Relaxed point defects in Ga3AlN4 (Cm)

Each is one defect in a periodic cell, named by the atoms that it adds and removes. Nearby atoms may have rearranged, and its site needn't be the most stable one. Unless it was free, the lattice is the bulk crystal's, which may come from another functional.

Sb in place of one Al atom (Al8Ga27N36Sb), loosely relaxed in r2SCAN:
72
Lattice="0 -9.4906 0 9.0702 0 4.8357 -8.3996 -4.7453 4.8318" pbc="T T T"
N -1.452 -9.492 1.27
N -1.446 -6.366 1.267
N -1.447 -3.129 1.266
Ga -1.424 -4.747 2.331
Ga 4.527 -9.492 2.426
Ga -1.286 -7.921 2.4
Ga -1.286 -1.574 2.399
Ga -4.616 -4.746 2.711
Ga -4.398 -11.037 2.813
Ga 1.41 -9.49 2.818
Ga -4.397 -7.945 2.814
Ga 1.401 -6.337 2.789
Ga 1.405 -3.155 2.791
N 0.332 -4.747 3.19
N -5.434 -9.491 3.343
N 6.226 -3.161 3.349
N 0.413 -11.073 3.364
N 6.24 -9.49 3.361
N 0.413 -7.909 3.365
N 6.222 -6.324 3.35
N -5.343 -12.55 3.465
N -5.341 -6.431 3.466
N -2.692 -11.046 3.712
N 3.113 -9.492 3.747
N -2.691 -7.938 3.715
N 3.102 -6.312 3.734
N -2.793 -4.747 3.681
N 3.107 -3.182 3.734
Ga -8.391 -11.077 4.829
Ga -2.566 -9.493 4.842
Ga -8.39 -7.908 4.831
Ga 3.244 -7.899 4.841
Ga -2.694 -6.326 4.773
Ga 3.397 -4.748 4.837
Ga -2.702 -3.166 4.772
Ga 3.243 -1.595 4.841
Al 0.092 -11.046 5.224
Al -5.717 -9.491 5.213
Al 5.934 -9.49 5.227
Al 0.095 -7.931 5.224
Al 5.965 -6.349 5.216
Al 5.966 -3.14 5.214
Al -5.71 -12.644 5.267
Al -5.709 -6.338 5.268
Sb 0.179 -4.734 5.261
N -0.985 -12.545 5.707
N -6.651 -11.066 5.721
N -0.824 -9.487 5.735
N -6.649 -7.914 5.723
N 4.999 -7.909 5.714
N -0.97 -6.422 5.703
N -6.654 -4.745 5.721
N 5.164 -4.744 5.668
N 4.998 -1.58 5.714
N 1.769 -11.093 6.117
N -4.039 -9.492 6.109
N 1.771 -7.894 6.118
N -4.056 -12.659 6.159
N -4.053 -6.324 6.156
N 2.575 -4.749 6.526
Ga -3.88 -11.07 7.236
Ga 1.939 -9.494 7.226
Ga -3.877 -7.913 7.234
Ga 2.05 -12.606 7.316
Ga 2.051 -6.382 7.318
Ga -1.194 -12.637 7.657
Ga -1.18 -9.489 7.66
Ga -1.188 -6.34 7.657
N 0.544 -12.655 8.533
N 0.548 -6.329 8.537
N 0.539 -9.493 8.563
Ga 0.675 -4.746 9.651

Sb in place of one Al atom (Al8Ga27N36Sb, charge -2), loosely relaxed in r2SCAN:
72
Lattice="0 -9.4906 0 9.0702 0 4.8357 -8.3996 -4.7453 4.8318" pbc="T T T"
Ga 0.017 -6.311 0.053
Ga 0.015 -3.182 0.052
N -1.463 -9.492 1.27
N -1.493 -6.385 1.251
N -1.492 -3.111 1.254
Ga -1.415 -4.749 2.315
Ga 4.525 -9.492 2.425
Ga -1.291 -7.914 2.393
Ga -1.291 -1.58 2.393
Ga -4.598 -4.746 2.699
Ga -4.405 -11.032 2.809
Ga 1.406 -9.489 2.799
Ga -4.405 -7.947 2.809
Ga 1.374 -6.281 2.809
Ga 1.373 -3.209 2.808
N 0.321 -4.745 2.954
N 0.419 -11.065 3.341
N -5.443 -9.49 3.345
N 0.418 -7.914 3.342
N 6.241 -6.351 3.333
N 6.244 -3.14 3.334
N 6.196 -9.492 3.387
N -5.331 -12.546 3.464
N -5.331 -6.434 3.464
N -2.706 -11.033 3.697
N 3.097 -9.49 3.745
N -2.706 -7.95 3.698
N 3.108 -6.319 3.725
N -2.807 -4.747 3.664
N 3.109 -3.172 3.723
Ga -2.547 -9.492 4.841
Ga 3.227 -7.895 4.838
Ga -2.674 -6.326 4.758
Ga 3.326 -4.745 4.832
Ga -2.674 -3.167 4.758
Ga 3.227 -1.597 4.836
Al 0.095 -11.054 5.199
Al -5.71 -9.49 5.227
Al 5.92 -9.491 5.231
Al 0.094 -7.927 5.199
Al 5.948 -6.353 5.186
Al 5.949 -3.137 5.186
Al -5.7 -12.641 5.264
Al -5.7 -6.34 5.264
Sb 0.24 -4.74 5.644
N 5.143 -4.744 5.634
N -1.015 -12.451 5.675
N -6.615 -11.076 5.719
N -0.803 -9.489 5.725
N -6.614 -7.905 5.719
N 4.977 -7.912 5.711
N -1.01 -6.523 5.672
N -6.639 -4.745 5.711
N 4.977 -1.579 5.712
N -4.048 -12.666 6.147
N 1.765 -11.094 6.127
N -4.021 -9.492 6.109
N 1.765 -7.89 6.127
N -4.048 -6.318 6.145
N 2.62 -4.746 6.574
Ga -3.862 -11.081 7.234
Ga 1.923 -9.492 7.239
Ga -3.861 -7.903 7.233
Ga 2.037 -12.605 7.357
Ga 2.037 -6.378 7.357
Ga -1.128 -12.71 7.611
Ga -1.128 -6.272 7.61
Ga -1.18 -9.491 7.657
N 0.565 -12.618 8.605
N 0.535 -9.493 8.582
N 0.567 -6.364 8.605
Ga 0.676 -4.746 9.654

Sb in place of one Al atom (Al8Ga27N36Sb, charge -1, atomic moments summing to 0.5 μB), loosely relaxed in r2SCAN:
72
Lattice="0 -9.4906 0 9.0702 0 4.8357 -8.3996 -4.7453 4.8318" pbc="T T T"
Ga 0.007 -6.325 0.011
Ga 0.012 -3.17 0.017
N -1.455 -9.497 1.262
N -1.463 -6.377 1.259
N -1.458 -3.132 1.265
Ga -1.425 -4.757 2.336
Ga -1.288 -7.925 2.393
Ga -1.287 -1.579 2.394
Ga 4.528 -0.004 2.421
Ga -4.612 -4.75 2.712
Ga -4.404 -11.034 2.808
Ga 1.411 -9.501 2.807
Ga -4.403 -7.948 2.811
Ga 1.38 -6.319 2.81
Ga 1.381 -3.202 2.835
N 0.293 -4.773 3.19
N -5.44 -9.491 3.349
N 0.417 -7.926 3.348
N 6.227 -6.328 3.345
N 6.245 -3.141 3.333
N 0.413 -11.074 3.354
N 6.229 -9.491 3.361
N -5.342 -12.542 3.472
N -5.346 -6.446 3.474
N -2.701 -11.04 3.699
N 3.11 -9.494 3.744
N -2.699 -7.947 3.699
N 3.102 -6.312 3.732
N -2.813 -4.747 3.675
N 3.121 -3.177 3.724
Ga -2.706 -12.653 4.764
Ga -2.555 -9.494 4.838
Ga 3.239 -7.899 4.837
Ga -2.676 -6.33 4.761
Ga 3.374 -4.74 4.838
Ga 3.24 -1.599 4.837
Al 0.097 -11.048 5.213
Al -5.717 -9.491 5.224
Al 5.931 -9.493 5.22
Al 0.097 -7.932 5.206
Al 5.959 -6.348 5.204
Al 5.968 -3.139 5.196
Al -5.715 -12.641 5.271
Al -5.711 -6.351 5.274
Sb 0.236 -4.658 5.429
N -1.027 -12.469 5.699
N -6.649 -11.066 5.733
N -0.814 -9.486 5.728
N -6.648 -7.923 5.748
N 4.992 -7.913 5.71
N -0.969 -6.463 5.653
N -6.651 -4.75 5.714
N 5.165 -4.741 5.651
N 4.994 -1.58 5.71
N 1.772 -11.086 6.122
N -4.03 -9.493 6.107
N 1.771 -7.891 6.117
N -4.047 -6.322 6.145
N -4.062 -12.66 6.158
N 2.628 -4.751 6.56
Ga -3.876 -11.072 7.237
Ga 1.934 -9.488 7.23
Ga -3.863 -7.907 7.23
Ga 2.049 -12.607 7.326
Ga 2.04 -6.375 7.327
Ga -1.177 -12.655 7.636
Ga -1.151 -6.307 7.601
Ga -1.179 -9.486 7.653
N 0.551 -12.641 8.552
N 0.537 -9.492 8.567
N 0.553 -6.346 8.559
Ga 0.674 -4.749 9.642

Sb in place of one Al atom (Al17Ga54N72Sb, charge +2), relaxed in r2SCAN:
144
Lattice="-6.4939 -3.1635 -9.6688 0.6706 -7.9088 9.6675 -11.6465 6.327 -0.0026" pbc="T T T"
Al -15.476 1.584 -9.277
N -10.573 -1.598 -8.781
N -7.959 -3.164 -8.388
N -13.796 1.582 -8.379
Ga -7.792 -1.596 -7.266
Ga -13.636 -0.008 -7.266
Ga -5.094 -3.164 -6.856
Ga -10.92 -1.593 -6.854
N -6.091 -4.743 -6.316
N -6.091 -1.578 -6.319
N -11.928 -0.016 -6.309
N -9.205 -1.579 -5.945
N -15.032 0 -5.941
N -15.026 3.165 -5.94
Ga -9.066 -3.162 -4.849
Ga -14.898 -1.579 -4.837
Ga -9.07 -0.011 -4.824
Ga -14.892 1.582 -4.837
Al -6.377 -4.744 -4.455
Al -12.221 -3.158 -4.455
Al -6.376 -1.573 -4.456
Al -12.222 -0.004 -4.435
Al -12.217 3.166 -4.428
N -7.313 -6.328 -3.965
N -7.313 -3.158 -3.967
N -13.147 -1.584 -3.951
N -7.318 0.001 -3.951
N -13.141 1.582 -3.95
N -4.71 -4.744 -3.554
N -10.536 -3.154 -3.57
N -16.357 -1.583 -3.554
N -4.709 -1.579 -3.556
N -10.537 0 -3.557
N -10.531 3.164 -3.556
Ga -10.437 -4.744 -2.51
Ga -16.197 -3.161 -2.432
Ga -4.534 -3.159 -2.448
Ga -10.381 -1.576 -2.445
Ga -16.186 0 -2.449
Ga -4.546 -0.003 -2.435
Ga -10.379 1.583 -2.436
Ga -7.629 -6.391 -2.072
Ga -7.626 -3.099 -2.072
Ga -13.508 -4.746 -2.027
Ga -13.507 -1.573 -2.034
Ga -1.843 -1.582 -2.019
Ga -7.668 0.013 -2.03
Ga -13.494 1.584 -2.024
N -8.656 -4.744 -1.587
N -8.671 -7.906 -1.477
N -14.484 -3.163 -1.476
N -2.845 -3.162 -1.479
N -8.673 -1.585 -1.482
N -14.495 0.003 -1.481
N -2.847 -0.001 -1.477
N -8.674 1.579 -1.482
N -5.957 -9.489 -1.102
N -5.96 -6.329 -1.107
N -11.752 -4.745 -1.094
N -5.958 -3.165 -1.109
N -11.783 -1.569 -1.115
N -5.959 -0.007 -1.107
N -11.781 1.584 -1.109
N -11.777 4.746 -1.105
Ga -5.81 -7.917 0.002
Ga -11.742 -6.356 -0.029
Ga -5.745 -4.747 -0.042
Ga -11.74 -3.133 -0.029
Ga -5.807 -1.579 0.001
Ga -11.653 0.014 0
Ga 0 -0.003 0.003
Ga -5.83 1.569 0.001
Ga -11.646 3.165 -0.001
Al -8.944 -7.984 0.379
Sb -8.973 -4.745 0.378
Al -14.802 -3.165 0.39
Al -3.126 -3.16 0.389
Al -8.944 -1.505 0.376
Al -14.777 -0.007 0.387
Al -3.136 -0.014 0.389
Al -8.968 1.597 0.387
N -4.071 -7.906 0.887
N -9.952 -6.402 0.909
N -15.721 -4.743 0.885
N -4.058 -4.746 0.887
N -9.95 -3.086 0.909
N -4.069 -1.588 0.887
N -9.901 0.016 0.887
N -9.897 3.167 0.885
N -7.29 -7.906 1.277
N -7.21 -4.747 1.321
N -13.124 -3.16 1.289
N -1.461 -3.165 1.282
N -7.289 -1.586 1.273
N -13.109 -0.001 1.278
N -7.291 1.581 1.276
Ga -12.964 -4.743 2.402
Ga -1.298 -4.745 2.398
Ga -7.098 -3.101 2.45
Ga -12.956 -1.571 2.404
Ga -1.296 -1.584 2.397
Ga -7.126 0.011 2.401
Ga -7.098 -6.391 2.453
Ga -4.411 -7.915 2.812
Ga -4.412 -4.746 2.813
Ga -4.411 -1.577 2.81
Ga -10.246 0.014 2.816
Ga -10.251 3.166 2.808
Ga -10.277 -6.349 2.898
Ga -10.272 -3.138 2.899
N -5.41 -6.328 3.361
N -11.247 -4.743 3.353
N -5.41 -3.163 3.36
N -11.252 -1.565 3.362
N -5.424 -0.005 3.351
N -11.245 1.584 3.352
N -2.707 -7.908 3.732
N -8.536 -6.327 3.726
N -2.708 -4.749 3.726
N -8.53 -3.165 3.728
N -2.706 -1.583 3.727
N -8.529 -0.003 3.726
Ga -2.573 -6.328 4.838
Ga -8.395 -4.747 4.847
Ga -14.216 -3.163 4.834
Ga -2.571 -3.167 4.82
Ga -8.397 -1.57 4.847
Al -5.709 -6.329 5.232
Al -5.719 -3.172 5.225
Al -11.542 -1.575 5.237
Al -11.533 1.574 5.214
N -0.825 -6.323 5.724
N -6.647 -4.75 5.718
N -12.468 -3.16 5.72
N -6.638 -1.585 5.725
N -4.037 -6.328 6.117
N -4.038 -3.176 6.104
N -9.858 -1.581 6.117
Ga -3.882 -4.754 7.227
Ga -9.704 -3.163 7.236
Ga -1.172 -6.343 7.643
Ga -7.012 -4.753 7.638
N -7.99 -3.164 8.192
N -5.289 -4.759 8.555

Sb in place of one Al atom (Al17Ga54N72Sb, charge +1, atomic moments summing to 0.7 μB), relaxed in r2SCAN:
144
Lattice="-6.4939 -3.1635 -9.6688 0.6706 -7.9088 9.6675 -11.6465 6.327 -0.0026" pbc="T T T"
Al -15.477 1.592 -9.278
N -10.572 -1.636 -8.779
N -7.957 -3.169 -8.386
N -13.809 1.582 -8.377
Ga -7.792 -1.594 -7.264
Ga -13.632 -0.004 -7.263
Ga -5.092 -3.164 -6.854
Ga -10.923 -1.595 -6.853
N -6.088 -4.741 -6.31
N -6.088 -1.579 -6.317
N -11.935 -0.027 -6.294
N -9.204 -1.581 -5.943
N -15.034 -0.001 -5.939
N -15.025 3.165 -5.937
Ga -9.064 -3.161 -4.837
Ga -14.899 -1.582 -4.838
Ga -9.07 -0.006 -4.829
Ga -14.893 1.582 -4.835
Al -6.377 -1.573 -4.453
Al -6.381 -4.743 -4.448
Al -12.219 -3.161 -4.449
Al -12.221 -0.008 -4.431
Al -12.212 3.165 -4.44
N -7.31 -6.33 -3.96
N -7.308 -3.153 -3.961
N -13.151 -1.587 -3.95
N -7.317 0.002 -3.95
N -13.141 1.582 -3.951
N -4.71 -4.744 -3.552
N -10.538 -3.155 -3.562
N -16.357 -1.585 -3.554
N -4.707 -1.579 -3.556
N -10.536 0.001 -3.557
N -10.53 3.166 -3.561
Ga -10.416 -4.743 -2.48
Ga -16.196 -3.163 -2.432
Ga -4.537 -3.158 -2.444
Ga -10.38 -1.577 -2.44
Ga -16.19 -0.002 -2.446
Ga -4.545 -0.004 -2.431
Ga -10.379 1.584 -2.439
Ga -7.639 -6.37 -2.056
Ga -7.636 -3.116 -2.055
Ga -13.5 -4.743 -2.02
Ga -13.51 -1.573 -2.036
Ga -7.669 0.012 -2.029
Ga -13.495 1.585 -2.026
Ga -13.488 4.742 -2.025
N -8.648 -4.743 -1.595
N -8.668 -7.912 -1.473
N -14.488 -3.162 -1.474
N -2.843 -3.162 -1.478
N -8.671 -1.577 -1.479
N -14.496 0.005 -1.483
N -2.843 -0.007 -1.475
N -8.675 1.584 -1.484
N -5.957 -9.49 -1.102
N -5.954 -6.329 -1.107
N -11.761 -4.743 -1.083
N -5.95 -3.166 -1.108
N -11.796 -1.557 -1.127
N -5.959 -0.011 -1.108
N -11.783 1.591 -1.112
N -11.776 4.747 -1.109
Ga -5.817 -7.912 0.004
Ga -11.733 -6.37 -0.018
Ga -5.728 -4.748 -0.029
Ga -11.733 -3.116 -0.017
Ga -5.809 -1.584 0.004
Ga -11.646 0.017 -0.003
Ga -0.001 -0.002 0.003
Ga -5.826 1.567 0.001
Ga -11.643 3.168 -0.001
Al -8.955 -8.007 0.387
Sb -8.994 -4.743 0.449
Al -14.806 -3.161 0.392
Al -3.117 -3.166 0.392
Al -8.954 -1.48 0.384
Al -14.767 -0.009 0.388
Al -3.135 -0.032 0.392
Al -8.963 1.617 0.386
N -4.073 -7.902 0.888
N -10.016 -6.536 0.924
N -4.026 -4.75 0.889
N -15.726 -4.738 0.886
N -10.02 -2.946 0.927
N -4.067 -1.602 0.892
N -9.898 0.057 0.887
N -9.899 3.18 0.886
N -7.289 -7.912 1.281
N -13.139 -3.157 1.292
N -1.452 -3.161 1.285
N -7.286 -1.581 1.276
N -13.1 -0.002 1.28
N -7.288 1.585 1.277
N -7.097 -4.747 1.355
Ga -7.083 -6.377 2.447
Ga -12.96 -4.742 2.399
Ga -1.299 -4.745 2.401
Ga -7.083 -3.114 2.445
Ga -12.949 -1.573 2.408
Ga -1.293 -1.583 2.404
Ga -7.123 0.01 2.401
Ga -4.406 -7.916 2.816
Ga -4.416 -4.746 2.811
Ga -4.405 -1.576 2.817
Ga -10.248 0.016 2.813
Ga -10.251 3.168 2.81
Ga -10.278 -6.364 2.871
Ga -10.274 -3.125 2.873
N -11.244 -4.744 3.348
N -5.395 -6.337 3.374
N -5.395 -3.155 3.374
N -11.257 -1.553 3.379
N -5.424 -0.009 3.357
N -11.245 1.588 3.356
N -2.703 -7.908 3.737
N -8.535 -6.33 3.719
N -2.706 -4.747 3.73
N -8.529 -3.162 3.722
N -2.698 -1.58 3.735
N -8.53 -0.002 3.725
Ga -2.575 -6.326 4.84
Ga -8.397 -4.747 4.832
Ga -14.214 -3.163 4.835
Ga -2.572 -3.166 4.832
Ga -8.396 -1.574 4.841
Al -5.706 -6.329 5.235
Al 0.111 -4.751 5.221
Al -5.713 -3.168 5.232
Al -11.543 -1.571 5.241
N -0.826 -6.321 5.73
N -6.648 -4.748 5.71
N -12.465 -3.162 5.719
N -6.641 -1.584 5.729
N -4.035 -6.329 6.123
N -4.038 -3.173 6.116
N -9.859 -1.58 6.117
Ga -3.88 -4.753 7.236
Ga -9.702 -3.162 7.232
Ga -1.175 -6.339 7.647
Ga -7.014 -4.751 7.629
N -7.994 -3.162 8.191
N -5.303 -4.769 8.544
